Relaxed point defects in Nd2As4O9 (P-1)

Each is one defect in a periodic cell, named by the atoms that it adds and removes. Nearby atoms may have rearranged, and its site needn't be the most stable one. Unless it was free, the lattice is the bulk crystal's, which may come from another functional.

One interstitial Nd atom (As24Nd13O54, charge +2, atomic moments summing to 0.6 μB), loosely relaxed in r2SCAN:
91
Lattice="-2.6585 -5.751 -9.2656 -8.8332 7.4387 0.0516 0.4095 9.1345 -9.2496" pbc="T T T"
As -8.532 8.679 -17.714
O -1.759 4.805 -16.197
O -8.871 9.132 -16.085
As -5.655 7.23 -15.907
As -5.314 3.978 -15.8
O -2.492 0.772 -15.468
O -4.748 5.712 -15.239
O -4.067 3.062 -15.04
Nd -9.396 6.868 -14.935
Nd -10.561 10.352 -14.697
O -6.813 7.313 -14.562
O -6.383 3.893 -14.364
O -8.36 11.312 -14.363
O -9.22 8.61 -13.372
O -1.865 5.114 -13.253
O -8.784 5.178 -13.293
Nd -7.02 9.581 -13.091
Nd -5.066 2.109 -12.967
Nd -6.115 5.64 -12.848
O -2.729 1.966 -12.704
O -4.674 9.447 -12.728
Nd -8.186 13.048 -12.725
O -3.866 6.776 -12.581
O -10.837 6.755 -12.476
O -6.26 11.698 -12.307
O -4.289 4.286 -12.198
As -3.377 8.542 -12.026
As -9.903 5.249 -11.876
As -10.294 8.476 -11.946
O -6.828 3.316 -11.769
As -2.935 5.295 -11.837
O -6.913 7.649 -11.74
O -8.745 10.761 -11.674
O -4.888 0.288 -11.386
O -8.977 15.071 -11.428
As -7.882 6.902 -10.534
O -6.788 5.462 -10.406
O -8.421 12.864 -10.261
O -4.591 -1.916 -10.198
As -7.263 3.686 -10.125
As -9.057 11.174 -10.032
As -0.125 7.136 -9.809
As -5.156 -0.198 -9.729
O -7.283 15.098 -9.349
O -5.848 3.15 -9.156
O -7.564 10.422 -9.236
As -2.103 -0.65 -9.117
O -3.823 -4.326 -9.037
O -3.634 0.29 -8.87
O -5.652 7.925 -8.931
As -4.201 3.75 -8.671
As -10.982 3.627 -8.55
As -5.911 11.006 -8.633
As -4.183 7.212 -8.378
O -4.753 5.415 -8.156
O -6.451 12.662 -8.09
O -2.532 -2.073 -8.029
O -9.891 7.599 -7.963
Nd -7.637 8.329 -7.922
O -4.193 3.206 -7
O -6.206 10.318 -7.037
As -8.185 5.419 -6.559
O -4.332 7.455 -6.632
As -7.715 2.36 -6.537
As -1.239 5.573 -6.509
As -0.812 2.484 -6.401
O -6.931 6.635 -6.274
O -4.718 -0.91 -6.168
O -6.448 1.378 -5.883
O -7.135 4.071 -5.844
O -0.283 4.105 -5.756
Nd -4.865 5.24 -5.726
O -8.323 8.926 -5.694
Nd -2.898 -2.365 -5.622
Nd -4.165 1.322 -5.49
O -9.254 5.622 -5.157
O -1.924 2.135 -5.101
O -2.295 5.698 -5.087
Nd -5.853 8.722 -5.083
O -2.718 -0.424 -4.22
O -4.249 3.483 -4.042
O -4.666 6.871 -3.988
Nd -0.532 0.43 -3.664
Nd -1.718 3.964 -3.42
O -6.317 5.046 -3.165
O -7.012 7.667 -3.248
O -8.624 10.046 -3.065
As -5.322 3.546 -2.618
As -5.733 6.704 -2.553
O -2.203 1.687 -2.322
As -2.563 2.108 -0.673

One interstitial As atom (As25Nd12O54, charge +5), loosely relaxed in r2SCAN:
91
Lattice="-2.6585 -5.751 -9.2656 -8.8332 7.4387 0.0516 0.4095 9.1345 -9.2496" pbc="T T T"
As -8.772 8.55 -17.801
O -4.924 5.737 -16.147
O -8.604 8.963 -16.121
O -2.289 4.937 -15.907
O -4.003 2.907 -15.654
As -5.866 8.223 -15.724
As -3.98 4.576 -15.472
O -2.411 0.598 -15.396
Nd -10.338 10.107 -14.993
Nd -9.307 6.806 -14.847
O -6.553 3.899 -14.717
O -6.805 7.492 -14.395
O -8.324 11.281 -14.356
O -4.08 4.667 -13.701
Nd -5.009 2.043 -13.376
O -9.188 8.673 -13.389
O -8.709 5.143 -13.17
O -1.637 5.643 -13.069
O -2.69 2.17 -12.974
Nd -6.28 5.724 -12.865
Nd -7.023 9.569 -12.761
O -10.775 6.836 -12.558
Nd -8.079 13.1 -12.621
O -4.664 9.417 -12.443
As -3.014 5.194 -12.168
O -3.989 6.729 -12.239
O -6.17 11.725 -12.226
O -11.141 4.367 -12.066
As -10.361 8.638 -12.034
O -5.998 3.483 -11.825
As -9.82 5.433 -11.759
As -3.388 8.513 -11.734
O -4.759 0.41 -11.613
O -8.705 10.806 -11.551
O -7.16 7.57 -11.495
O -6.484 5.408 -10.393
O -4.582 -1.76 -10.294
As -6.882 3.62 -10.305
O -8.467 12.89 -10.122
As -5.241 -0.052 -9.995
As -9.156 11.186 -9.922
As -7.182 7.014 -9.839
As -0.308 7.128 -9.75
O -3.62 -4.234 -9.358
O -5.562 7.661 -9.363
O -5.74 3.037 -9.066
O -7.795 10.41 -8.966
O -3.877 0.447 -8.915
As -6.124 10.965 -8.856
As -4.109 6.895 -8.686
As -2.194 -3.671 -8.582
O -7.761 15.056 -8.622
As -2.242 -0.151 -8.515
As -4.089 3.539 -8.547
O -2.584 -2.012 -8.126
O -4.644 5.309 -8.049
O -6.489 12.534 -8.029
As -3.965 9.521 -7.203
O -5.741 10.198 -7.206
O -4.335 7.7 -7.038
O -4.183 3.065 -6.883
O -2.299 0.183 -6.811
As -1.051 5.324 -6.644
As -7.621 2.26 -6.479
As -7.957 5.435 -6.493
As -0.744 2.197 -6.413
O -6.626 6.444 -6.073
O -4.697 -0.9 -5.793
O -6.441 1.052 -5.786
O -6.997 3.905 -5.825
O -8.957 11.357 -5.811
Nd -2.571 -1.884 -5.628
Nd -4.761 5.082 -5.608
O -8.349 8.71 -5.548
O -2.256 5.578 -5.325
Nd -3.985 1.335 -5.208
Nd -6.123 8.56 -5.188
O -9.026 5.639 -5.089
O -1.806 2.162 -4.983
O -4.594 6.959 -4.07
O -2.66 -0.426 -3.864
O -4.158 3.49 -3.931
Nd -1.564 3.998 -3.492
Nd -0.451 0.523 -3.415
O -6.176 5.075 -3.128
O -6.906 7.714 -3.147
As -5.589 6.739 -2.573
As -5.23 3.566 -2.512
O -2.27 1.824 -2.334
O -9.06 6.008 -2.011
As -2.556 2.303 -0.703

One interstitial As atom (As25Nd12O54, charge +3), loosely relaxed in r2SCAN:
91
Lattice="-2.6585 -5.751 -9.2656 -8.8332 7.4387 0.0516 0.4095 9.1345 -9.2496" pbc="T T T"
As -8.526 8.739 -17.885
O -10.386 11.969 -16.356
O -8.977 9.546 -16.288
As -5.736 7.198 -15.846
As -5.41 3.972 -15.718
O -2.475 0.81 -15.311
O -4.804 5.715 -15.156
O -4.187 2.993 -14.971
Nd -9.45 6.832 -14.84
O -6.92 7.375 -14.505
O -8.636 11.321 -14.485
Nd -1.996 2.897 -14.313
O -6.502 3.896 -14.326
O -9.283 8.649 -13.297
O -8.845 5.156 -13.242
O -1.913 5.225 -13.225
Nd -7.017 9.597 -13.059
Nd -5.178 2.141 -12.785
Nd -6.274 5.69 -12.817
Nd -8.224 13.059 -12.796
O -4.651 9.445 -12.605
O -3.969 6.813 -12.494
O -6.281 11.757 -12.48
O -2.797 1.898 -12.377
O -4.324 4.329 -12.44
O -10.836 6.749 -12.404
As -3.39 8.492 -11.881
As -9.877 5.254 -11.79
As -3.052 5.33 -11.844
As -10.249 8.412 -11.78
O -8.729 10.792 -11.703
O -6.891 3.446 -11.62
O -6.928 7.779 -11.521
O -5.151 0.187 -11.385
O -6.355 5.608 -10.361
O -8.369 12.913 -10.331
O -4.647 -2.014 -10.216
As -6.8 3.9 -9.967
As -8.866 11.167 -10.013
As -8.914 14.599 -9.857
O -5.057 3.261 -9.764
As -6.872 7.32 -9.846
As -5.045 -0.28 -9.714
O -7.199 15.165 -9.565
O -3.31 0.168 -9.435
O -5.176 7.801 -9.435
O -7.259 10.562 -9.434
O -3.813 -4.428 -9.103
As -11.019 3.619 -8.812
As -3.774 3.716 -8.651
As -5.832 11.178 -8.555
As -1.971 -0.458 -8.423
As -3.846 7.129 -8.428
O -2.596 -2.241 -8.099
O -4.412 5.327 -8.13
O -6.507 12.912 -8.046
As -6.328 2.531 -7.152
O -4.471 3.009 -7.069
As -9.067 2.193 -6.962
O -6.134 10.627 -6.942
O -2.39 -0.017 -6.81
O -4.322 7.522 -6.817
As -8.002 5.513 -6.7
As -0.758 2.375 -6.499
As -1.182 5.595 -6.498
O -6.858 4.021 -6.209
O -4.826 -0.931 -6.117
O -6.76 6.554 -6.129
O -6.289 1.417 -5.855
O -0.223 4.081 -5.911
Nd -2.91 -2.24 -5.658
O -8.357 8.869 -5.699
Nd -4.769 5.32 -5.631
Nd -6.021 8.726 -5.417
Nd -3.971 1.191 -5.301
O -9.146 5.441 -5.341
O -1.871 2.245 -5.103
O -2.27 5.678 -5.091
O -2.708 -0.515 -4.083
O -4.204 3.514 -4.035
O -4.674 7.022 -4.049
Nd -0.511 0.482 -3.72
Nd -1.697 3.96 -3.421
O -7.036 7.747 -3.359
O -6.294 5.104 -3.326
O -8.612 10.035 -2.864
As -5.368 3.597 -2.687
As -5.777 6.804 -2.649
O -2.254 1.65 -2.376
O -9.376 5.937 -2.279
As -2.611 2.029 -0.726

One interstitial As atom (As25Nd12O54, charge +4, atomic moments summing to 0.8 μB), loosely relaxed in r2SCAN:
91
Lattice="-2.6585 -5.751 -9.2656 -8.8332 7.4387 0.0516 0.4095 9.1345 -9.2496" pbc="T T T"
As -8.756 8.592 -17.774
O -8.706 9.043 -16.098
O -5.621 5.478 -15.972
O -4.102 3.303 -15.712
As -5.926 8.181 -15.737
O -2.508 0.754 -15.402
As -4.009 5 -15.429
Nd -10.415 10.336 -15.018
Nd -9.388 6.924 -14.81
O -6.662 3.704 -14.482
O -6.832 7.533 -14.341
O -8.261 11.216 -14.316
O -4.308 4.559 -13.484
O -1.743 5.381 -13.353
O -9.247 8.759 -13.384
Nd -5.061 2.086 -13.313
O -8.758 5.208 -13.212
O -2.742 2.258 -12.951
Nd -6.368 5.69 -12.803
Nd -7.02 9.536 -12.762
O -10.834 6.883 -12.568
O -4.63 9.39 -12.552
Nd -8.137 13.03 -12.641
O -3.989 6.752 -12.404
As -3.087 5.146 -12.257
O -6.21 11.691 -12.193
As -10.41 8.719 -12.032
As -3.359 8.442 -11.857
As -9.858 5.473 -11.794
O -6.187 3.396 -11.709
O -4.808 0.399 -11.587
O -8.728 10.758 -11.514
O -7.152 7.588 -11.428
O -4.648 -1.779 -10.265
O -6.505 5.414 -10.329
As -6.968 3.636 -10.163
O -8.422 12.855 -10.125
As -5.244 -0.054 -9.951
As -9.042 11.138 -9.856
As -7.135 7.05 -9.767
As -0.316 7.074 -9.766
O -5.487 7.662 -9.341
O -5.764 3.073 -8.967
O -7.577 10.383 -9.019
O -3.845 0.46 -8.95
O -3.872 -4.031 -8.771
As -5.941 11.018 -8.819
As -10.925 3.803 -8.726
As -4.012 6.921 -8.683
O -7.735 15.065 -8.742
As -2.169 -0.084 -8.565
As -4.074 3.543 -8.563
O -2.382 -1.892 -8.237
O -4.543 5.326 -8.037
O -6.446 12.556 -7.989
O -5.545 10.221 -7.181
O -10.632 3.279 -7.08
O -4.178 7.678 -7.019
O -4.105 3.057 -6.898
As -3.814 9.567 -6.93
O -2.26 0.224 -6.841
As -1.103 5.402 -6.607
As -7.626 2.198 -6.486
As -7.911 5.36 -6.532
As -0.793 2.26 -6.414
O -6.577 6.394 -6.151
O -4.692 -1.061 -5.981
O -6.964 3.85 -5.852
O -0.142 3.998 -5.861
Nd -2.434 -1.986 -5.812
O -6.408 1 -5.814
Nd -4.722 5.033 -5.604
O -8.384 8.738 -5.615
Nd -3.967 1.225 -5.314
O -2.279 5.593 -5.257
Nd -6.175 8.496 -5.226
O -8.946 5.6 -5.1
O -1.827 2.188 -4.965
O -4.632 6.895 -4.071
O -2.636 -0.481 -4.003
O -4.175 3.403 -3.925
Nd -0.484 0.495 -3.461
Nd -1.588 3.983 -3.438
O -6.214 5.028 -3.154
O -6.957 7.655 -3.192
O -8.483 10.128 -2.881
As -5.63 6.697 -2.589
As -5.256 3.532 -2.515
O -2.068 1.713 -2.16
O -9.188 5.93 -2.072
As -2.565 2.259 -0.598

One interstitial As atom (As25Nd12O54, charge +2, atomic moments summing to 0.7 μB), loosely relaxed in r2SCAN:
91
Lattice="-2.6585 -5.751 -9.2656 -8.8332 7.4387 0.0516 0.4095 9.1345 -9.2496" pbc="T T T"
O -3.659 4.753 -18.253
As -8.521 8.825 -17.851
O -9.069 9.723 -16.358
O -1.946 4.687 -16.235
As -5.745 7.197 -15.828
As -5.427 3.975 -15.724
O -2.452 0.795 -15.33
O -4.84 5.712 -15.125
O -4.211 2.97 -15.001
Nd -9.439 6.816 -14.789
O -6.917 7.385 -14.477
O -8.592 11.376 -14.48
Nd -1.981 2.93 -14.445
O -6.503 3.87 -14.315
O -9.255 8.687 -13.33
O -8.81 5.133 -13.213
O -1.897 5.207 -13.2
Nd -6.986 9.589 -13.005
Nd -5.157 2.133 -12.837
Nd -6.274 5.664 -12.805
Nd -8.224 13.057 -12.771
O -4.626 9.437 -12.594
O -2.784 1.921 -12.463
O -3.953 6.802 -12.493
O -4.328 4.323 -12.439
O -10.8 6.757 -12.436
O -6.27 11.758 -12.395
As -3.359 8.481 -11.89
As -9.869 5.249 -11.78
As -3.047 5.308 -11.836
As -10.246 8.457 -11.83
O -8.693 10.781 -11.657
O -6.851 3.38 -11.592
O -6.94 7.735 -11.495
O -5.138 0.2 -11.432
O -6.352 5.552 -10.352
O -4.689 -1.993 -10.251
O -8.428 12.924 -10.309
As -8.904 11.176 -9.981
As -6.73 3.823 -9.936
As -8.892 14.637 -9.855
As -5.078 -0.256 -9.754
As -6.845 7.261 -9.823
O -5.013 3.21 -9.725
O -5.142 7.753 -9.474
O -3.36 0.207 -9.432
O -7.327 10.615 -9.296
As -2.394 -3.878 -8.692
As -3.704 3.67 -8.604
As -5.848 11.262 -8.538
As -2.016 -0.476 -8.45
As -3.813 7.096 -8.449
O -4.368 5.325 -8.16
O -2.721 -2.181 -8.119
O -6.497 12.998 -7.98
As -6.467 2.37 -7.115
As -8.979 2.343 -6.965
O -4.258 3.048 -7.023
O -6.048 10.676 -6.921
O -2.366 -0.008 -6.822
O -4.314 7.508 -6.845
As -8.012 5.498 -6.71
As -0.75 2.357 -6.519
As -1.153 5.577 -6.529
O -6.845 3.987 -6.283
O -6.743 6.516 -6.157
O -4.823 -0.937 -6.122
O -0.196 4.065 -5.944
Nd -2.919 -2.277 -5.67
O -6.261 1.387 -5.728
Nd -4.752 5.253 -5.696
O -8.327 8.856 -5.744
Nd -5.998 8.694 -5.451
Nd -3.937 1.194 -5.326
O -9.123 5.443 -5.323
O -1.82 2.224 -5.094
O -2.251 5.649 -5.131
O -2.688 -0.52 -4.092
O -4.659 6.992 -4.099
O -4.192 3.506 -4.027
Nd -0.499 0.481 -3.742
Nd -1.679 3.955 -3.438
O -6.295 5.096 -3.368
O -7.016 7.74 -3.401
O -8.592 10.038 -2.9
As -5.352 3.629 -2.679
As -5.754 6.792 -2.696
O -2.228 1.656 -2.394
O -9.388 5.95 -2.281
As -2.721 2.067 -0.782
O -7.553 5.995 -0.416

O in place of one Nd atom (As24Nd11O55, charge +1), loosely relaxed in r2SCAN:
90
Lattice="-2.6585 -5.751 -9.2656 -8.8332 7.4387 0.0516 0.4095 9.1345 -9.2496" pbc="T T T"
As -8.418 8.395 -17.999
O -8.534 8.874 -16.366
As -5.76 7.163 -15.86
As -5.42 3.921 -15.794
O -9.935 11.159 -15.551
O -4.242 2.867 -15.175
O -4.787 5.723 -15.195
Nd -9.387 6.965 -15.113
O -8.714 11.435 -14.832
O -2.585 0.611 -14.621
O -6.853 7.318 -14.457
O -6.502 3.875 -14.357
O -9.142 8.675 -13.498
O -8.819 5.434 -13.242
O -1.818 5.429 -13.118
Nd -6.934 9.427 -13.053
Nd -4.997 2.16 -13.048
Nd -8.309 13.17 -12.919
Nd -6.242 5.625 -12.809
O -4.658 9.527 -12.64
O -4.298 4.369 -12.453
O -3.982 6.875 -12.491
O -6.524 11.681 -12.456
O -11.242 4.712 -12.276
As -10.176 8.838 -12.18
O -2.754 2.23 -12.107
As -3.409 8.564 -11.898
As -9.751 5.407 -11.753
As -3.023 5.352 -11.836
O -6.734 3.327 -11.669
O -10.404 7.243 -11.555
O -5.035 0.24 -11.461
O -6.915 7.659 -11.518
O -8.95 14.991 -11.495
O -8.984 9.927 -11.364
O -8.596 12.527 -10.545
O -6.428 5.476 -10.324
O -4.622 -1.933 -10.21
As -7.086 3.781 -10.043
As -8.898 14.365 -9.875
As -5.202 -0.208 -9.789
As -6.992 7.173 -9.846
As -9.062 10.93 -9.808
O -7.224 14.866 -9.548
O -3.339 -4.37 -9.409
O -5.375 7.764 -9.336
O -7.507 10.229 -9.323
O -3.66 0.344 -9.051
O -5.711 3.07 -9.098
As -10.716 3.74 -8.655
As -4.057 3.626 -8.643
As -5.941 10.865 -8.645
As -2.127 -0.327 -8.408
As -3.966 7.065 -8.444
O -6.62 12.539 -8.371
O -4.556 5.338 -8.156
O -2.597 -2.167 -8.118
O -4.13 3.138 -6.971
O -6.115 10.488 -6.963
O -2.028 -4.145 -6.841
As -7.635 2.332 -6.809
O -4.357 7.48 -6.812
O -2.389 -0.005 -6.74
As -8.17 5.606 -6.634
As -0.792 2.337 -6.482
As -1.142 5.697 -6.365
O -4.899 -0.876 -6.162
O -6.791 6.529 -6.191
O -7.261 4.021 -6.068
O -0.227 4.033 -6.066
O -6.559 1.45 -5.821
Nd -4.862 5.19 -5.71
Nd -2.996 -2.197 -5.58
O -8.368 8.86 -5.64
Nd -4.09 1.277 -5.499
Nd -6.009 8.67 -5.424
O -2.445 5.533 -5.151
O -9.223 5.744 -5.204
O -1.89 2.211 -5.06
O -2.727 -0.41 -4.059
O -4.67 6.938 -4.09
O -4.366 3.407 -4.036
Nd -0.522 0.524 -3.689
Nd -1.862 3.941 -3.432
O -6.363 5.054 -3.324
O -7.019 7.762 -3.324
As -5.543 3.489 -2.698
As -5.738 6.765 -2.68
O -2.185 1.693 -2.305
As -2.344 2.059 -0.623

O in place of one Nd atom (As24Nd11O55, charge -1), loosely relaxed in r2SCAN:
90
Lattice="-2.6585 -5.751 -9.2656 -8.8332 7.4387 0.0516 0.4095 9.1345 -9.2496" pbc="T T T"
As -8.471 8.773 -17.707
O -1.708 4.618 -16.452
O -8.878 9.179 -16.077
As -5.387 3.996 -15.737
As -5.562 7.149 -15.667
O -2.501 0.814 -15.506
O -4.121 3.049 -15.051
O -4.875 5.668 -15.004
Nd -9.424 6.929 -14.97
Nd -1.767 3.054 -14.788
O -6.763 7.391 -14.4
O -6.469 3.796 -14.327
O -8.324 11.317 -14.342
O -9.232 8.665 -13.368
O -8.795 5.192 -13.328
O -1.85 5.038 -13.107
Nd -5.101 2.11 -12.997
Nd -7.039 9.584 -12.977
O -2.77 1.951 -12.704
Nd -6.286 5.584 -12.727
Nd -8.278 13.081 -12.735
O -4.703 9.401 -12.603
O -10.847 6.771 -12.545
O -4.365 4.247 -12.257
O -4.114 6.748 -12.273
O -6.268 11.766 -12.31
As -9.878 5.292 -11.911
As -3.532 8.39 -11.866
As -10.31 8.497 -11.944
As -2.997 5.215 -11.813
O -5.149 0.18 -11.566
O -6.837 3.331 -11.608
O -8.651 10.716 -11.551
O -7.047 7.656 -11.471
O -4.609 -2.043 -10.457
O -6.523 5.472 -10.259
O -8.444 12.92 -10.275
As -5.1 -0.34 -9.901
As -7.1 3.746 -9.948
As -9.016 11.196 -9.936
As -7.039 7.188 -9.795
As -8.88 14.656 -9.754
O -3.445 0.213 -9.544
O -5.369 7.764 -9.379
O -7.173 15.15 -9.442
O -3.752 -4.395 -9.298
O -5.618 3.051 -9.178
O -7.604 10.533 -9.019
As -3.997 3.624 -8.656
As -2.203 -3.626 -8.647
As -5.932 11.077 -8.63
As -3.934 7.069 -8.518
As -2.155 -0.483 -8.428
O -4.512 5.347 -8.212
O -6.408 12.793 -8.158
O -2.962 -2.067 -8.019
O -2.478 0.466 -7.026
O -4.097 3.191 -6.968
O -5.932 10.616 -6.95
O -4.245 7.509 -6.874
As -0.801 2.284 -6.603
As -1.168 5.521 -6.618
As -7.652 2.317 -6.511
As -8.099 5.543 -6.51
O -6.675 6.534 -6.331
O -7.076 4.029 -5.962
O -0.209 4.07 -5.953
O -4.515 -0.959 -5.888
O -8.36 8.779 -5.856
O -6.378 1.338 -5.81
Nd -4.802 5.217 -5.739
Nd -5.998 8.684 -5.511
Nd -4.037 1.385 -5.439
O -3.318 -1.605 -5.257
O -2.28 5.658 -5.22
O -1.822 2.169 -5.133
O -8.903 5.774 -4.976
O -2.862 -0.668 -4.26
O -4.659 6.973 -4.142
O -4.224 3.504 -4.049
Nd -9.297 7.848 -3.734
Nd -1.644 3.943 -3.592
O -6.981 7.776 -3.427
O -6.28 5.115 -3.306
O -8.559 10.034 -3.07
As -5.342 3.645 -2.65
As -5.718 6.822 -2.711
O -2.234 1.541 -2.534
O -9.362 6.011 -2.173
As -2.529 1.99 -0.867

O in place of one Nd atom (As24Nd11O55, charge -3), loosely relaxed in r2SCAN:
90
Lattice="-2.6585 -5.751 -9.2656 -8.8332 7.4387 0.0516 0.4095 9.1345 -9.2496" pbc="T T T"
As -8.497 8.731 -17.644
As -5.979 7.147 -15.978
O -8.905 9.18 -16.031
As -5.392 4.114 -15.776
O -2.553 0.854 -15.474
O -4.1 3.188 -15.087
O -5.004 5.805 -15.122
Nd -9.47 6.942 -14.897
Nd -1.772 3.104 -14.778
O -6.479 3.828 -14.363
O -6.938 7.445 -14.447
O -8.347 11.366 -14.318
O -8.779 5.216 -13.284
O -9.27 8.726 -13.343
Nd -5.11 2.134 -13.076
O -1.815 5.006 -13.06
Nd -7.046 9.61 -12.994
Nd -6.221 5.691 -12.874
O -4.744 9.246 -12.762
O -2.795 1.996 -12.698
Nd -8.288 13.087 -12.681
O -10.837 6.807 -12.512
O -4.375 4.279 -12.361
O -4.027 6.736 -12.211
O -6.271 11.771 -12.189
As -9.883 5.315 -11.891
As -10.343 8.544 -11.923
As -3.005 5.183 -11.799
As -3.544 8.432 -11.828
O -6.826 3.268 -11.652
O -5.06 0.212 -11.63
O -7.019 7.668 -11.48
O -8.664 10.72 -11.526
O -8.935 15.15 -11.335
O -4.561 -1.954 -10.406
O -6.433 5.454 -10.365
O -8.484 12.913 -10.224
As -7.009 3.739 -10.006
As -5.064 -0.237 -9.937
As -9.015 11.168 -9.904
As -7.028 7.117 -9.832
As -8.885 14.645 -9.68
O -3.397 0.286 -9.539
O -7.176 15.139 -9.387
O -5.507 3.018 -9.3
O -5.419 7.732 -9.295
O -3.787 -4.303 -9.118
O -7.574 10.488 -9.054
As -1.989 -0.467 -8.649
As -3.937 3.582 -8.611
As -10.952 3.787 -8.644
As -5.956 11.101 -8.558
As -3.958 7.026 -8.476
O -4.523 5.295 -8.165
O -2.706 -2.013 -8.098
O -6.55 12.788 -8.117
O -2.136 0.475 -7.194
O -10.778 2.946 -7.177
O -4.109 3.078 -6.966
O -5.269 -0.738 -6.894
O -6.03 10.608 -6.894
O -4.243 7.481 -6.842
As -0.879 2.136 -6.604
As -1.158 5.471 -6.579
As -7.632 2.346 -6.464
As -8.123 5.61 -6.457
O -6.654 6.536 -6.308
O -7.111 4.077 -5.986
O -0.252 4.092 -5.811
O -8.391 8.692 -5.839
Nd -4.052 0.827 -5.654
Nd -4.822 5.126 -5.703
O -6.365 1.505 -5.642
Nd -6.006 8.663 -5.483
O -3.181 -1.238 -5.155
O -2.345 5.647 -5.241
O -1.9 2.039 -5.143
O -8.838 5.794 -4.88
O -4.667 6.941 -4.145
O -2.685 -0.564 -3.922
O -4.208 3.568 -3.935
Nd -9.309 7.857 -3.675
Nd -1.7 3.893 -3.62
O -6.958 7.801 -3.375
O -6.311 5.119 -3.259
O -8.554 10.06 -3.078
As -5.698 6.82 -2.694
As -5.342 3.672 -2.575
O -2.16 1.618 -2.402
As -2.51 2.099 -0.773

O in place of one Nd atom (As24Nd11O55, charge -5), loosely relaxed in r2SCAN:
90
Lattice="-2.6585 -5.751 -9.2656 -8.8332 7.4387 0.0516 0.4095 9.1345 -9.2496" pbc="T T T"
As -8.483 8.771 -17.645
O -10.451 12.073 -16.356
O -9.035 9.284 -16.11
As -5.568 7.616 -16.05
As -5.386 3.91 -15.865
O -2.507 0.746 -15.377
O -4.748 5.454 -15.406
O -4.145 2.855 -15.173
Nd -9.358 6.935 -14.89
Nd -1.821 3.059 -14.733
O -7.134 7.53 -14.706
O -4.68 7.798 -14.553
O -6.449 3.827 -14.36
O -8.367 11.33 -14.29
O -8.909 5.099 -13.373
Nd -5.762 6.014 -13.336
O -9.247 8.729 -13.315
Nd -5.115 2.134 -13.072
O -1.737 5.01 -13.006
Nd -6.979 9.572 -12.916
Nd -8.278 13.092 -12.679
O -2.772 2 -12.64
O -4.283 4.29 -12.538
O -10.828 6.788 -12.528
O -4.662 9.414 -12.396
O -3.808 6.739 -12.112
O -6.304 11.786 -12.128
As -9.876 5.284 -11.911
As -10.321 8.506 -11.911
As -2.969 5.124 -11.763
As -3.283 8.536 -11.785
O -4.954 0.219 -11.678
O -6.905 7.577 -11.604
O -6.817 2.972 -11.512
O -8.614 10.666 -11.473
O -8.974 15.142 -11.335
O -6.192 5.348 -10.627
O -4.664 -1.871 -10.29
O -8.528 12.902 -10.219
As -6.691 3.703 -9.977
As -6.942 6.894 -10.018
As -5.076 -0.076 -9.927
As -9.055 11.157 -9.89
As -8.869 14.652 -9.685
O -3.356 0.308 -9.552
O -5.044 3.017 -9.602
O -7.129 15.086 -9.497
O -3.582 -4.328 -9.346
O -5.455 7.63 -9.278
O -7.661 10.549 -8.921
As -10.893 3.806 -8.568
As -5.973 11.084 -8.578
As -2.059 -0.49 -8.533
As -3.753 3.571 -8.486
As -3.985 6.983 -8.443
O -4.532 5.232 -8.169
O -2.821 -2.064 -8.072
O -6.466 12.8 -8.102
O -5.287 -0.028 -7.42
O -2.281 0.303 -7.023
O -4.249 3.058 -6.911
O -5.976 10.575 -6.929
O -4.325 7.371 -6.8
As -1.16 5.472 -6.56
As -0.852 2.254 -6.506
As -7.621 2.322 -6.393
As -8.175 5.61 -6.429
O -6.724 6.546 -6.265
O -0.274 4.01 -5.856
O -7.171 4.08 -5.911
Nd -4.877 5.135 -5.668
O -8.385 8.785 -5.736
Nd -4.081 0.831 -5.544
O -6.365 1.556 -5.484
Nd -5.985 8.692 -5.42
O -2.351 5.589 -5.24
O -1.924 2.105 -5.096
O -8.923 5.807 -4.871
O -4.69 6.938 -4.116
O -2.702 -0.444 -3.965
O -4.239 3.584 -3.908
Nd -0.566 0.448 -3.69
Nd -1.737 3.917 -3.509
O -6.337 5.114 -3.277
O -6.978 7.808 -3.326
O -8.623 10.065 -2.938
As -5.715 6.827 -2.651
As -5.37 3.691 -2.551
O -2.267 1.755 -2.346
As -2.467 2.143 -0.668
